Relaxed crystal structures

CaSnN2 (I41/amd), relaxed in r2SCAN:
{"group": "I4_1/amd", "origin": 1, "cell": {"a": 4.824, "c": 9.173}, "sites": [["Sn", "4a", 0, 0, 0], ["Ca", "4b", 0, 0, 0.5], ["N", "8e", 0, 0, 0.2284]]}
